Relaxed structures: Zn0.5Cd0.5Se/MgSe on Zn0.625Cd0.375Se(001)

Each layer is strained to the substrate's lattice, and an alloy is one quasirandom cell.

A superlattice of the two layers (Cd12Mg24Se48Zn12), relaxed in r2SCAN:
96
Lattice="8.235 0 0 0 8.235 0 0 0 36.063" pbc="T T T"
Zn 0.026 0.027 0.766
Cd 4.085 0.016 0.787
Cd 0.029 4.104 0.766
Cd 4.084 4.099 0.785
Se 6.296 0.104 2.222
Se 1.934 8.233 2.319
Se 6.18 4.022 2.361
Se 2.051 4.126 2.456
Zn 2.023 2.025 3.745
Zn 6.217 2.023 3.748
Zn 2.02 6.215 3.762
Cd 6.225 6.224 3.788
Se 4.116 1.937 5.052
Se 0.006 2.056 5.178
Se 3.997 6.286 5.191
Se 0.131 6.176 5.317
Zn 0.036 0.039 6.607
Zn 4.079 0.038 6.602
Zn 0.035 4.075 6.613
Cd 4.069 4.065 6.615
Se 6.175 0.005 7.897
Se 2.057 0.124 8.026
Se 6.29 4.119 8.03
Se 1.931 4.006 8.162
Zn 2.022 2.019 9.587
Cd 6.232 2.013 9.605
Cd 2.013 6.229 9.584
Cd 6.23 6.229 9.598
Se 4.005 2.05 11.006
Se 4.118 6.175 11.149
Se 0.131 1.919 11.157
Se 0.007 6.298 11.299
Zn 0.042 0.036 12.744
Cd 4.062 0.045 12.715
Cd 0.046 4.063 12.691
Cd 4.057 4.062 12.699
Se 6.271 0.134 14.154
Se 6.171 3.989 14.249
Se 1.955 0.005 14.303
Se 2.05 4.113 14.397
Zn 2.037 2.035 15.721
Zn 6.194 2.035 15.703
Zn 2.033 6.2 15.709
Cd 6.189 6.206 15.657
Se 4.122 2.035 17.066
Se 8.226 2.049 17.11
Se 0.09 6.181 17.197
Se 4.015 6.191 17.153
Mg 4.1 0.019 18.641
Mg 0.012 4.093 18.644
Mg 4.099 4.094 18.604
Mg 0.013 0.02 18.661
Se 6.168 0.003 20.142
Se 6.162 4.112 20.121
Se 2.062 0.017 20.177
Se 2.068 4.098 20.156
Mg 6.172 6.171 21.646
Mg 2.062 2.063 21.69
Mg 6.172 2.062 21.656
Mg 2.061 6.171 21.656
Se 4.127 2.06 23.185
Se 8.225 2.06 23.179
Se 4.12 6.174 23.17
Se 8.231 6.174 23.164
Mg 4.12 4.121 24.689
Mg 8.233 4.121 24.687
Mg 4.12 8.231 24.688
Mg 8.233 8.231 24.686
Se 2.06 0 26.2
Se 6.176 -0.001 26.203
Se 2.06 4.118 26.197
Se 6.177 4.119 26.2
Mg 2.064 2.061 27.714
Mg 6.174 2.061 27.715
Mg 2.064 6.174 27.713
Mg 6.174 6.174 27.713
Se 0.001 2.064 29.221
Se 4.12 2.07 29.237
Se 0.001 6.173 29.215
Se 4.121 6.166 29.232
Mg 8.234 4.122 30.736
Mg 4.124 8.233 30.733
Mg 8.234 8.233 30.72
Mg 4.124 4.122 30.772
Se 2.055 8.225 32.225
Se 6.185 8.23 32.241
Se 2.041 4.131 32.265
Se 6.199 4.124 32.281
Mg 2.038 2.042 33.734
Mg 6.209 2.041 33.767
Mg 2.033 6.197 33.779
Mg 6.207 6.197 33.789
Se 4.106 2.061 35.193
Se 4.115 6.174 35.235
Se 0.025 1.952 35.298
Se 0.008 6.291 35.343
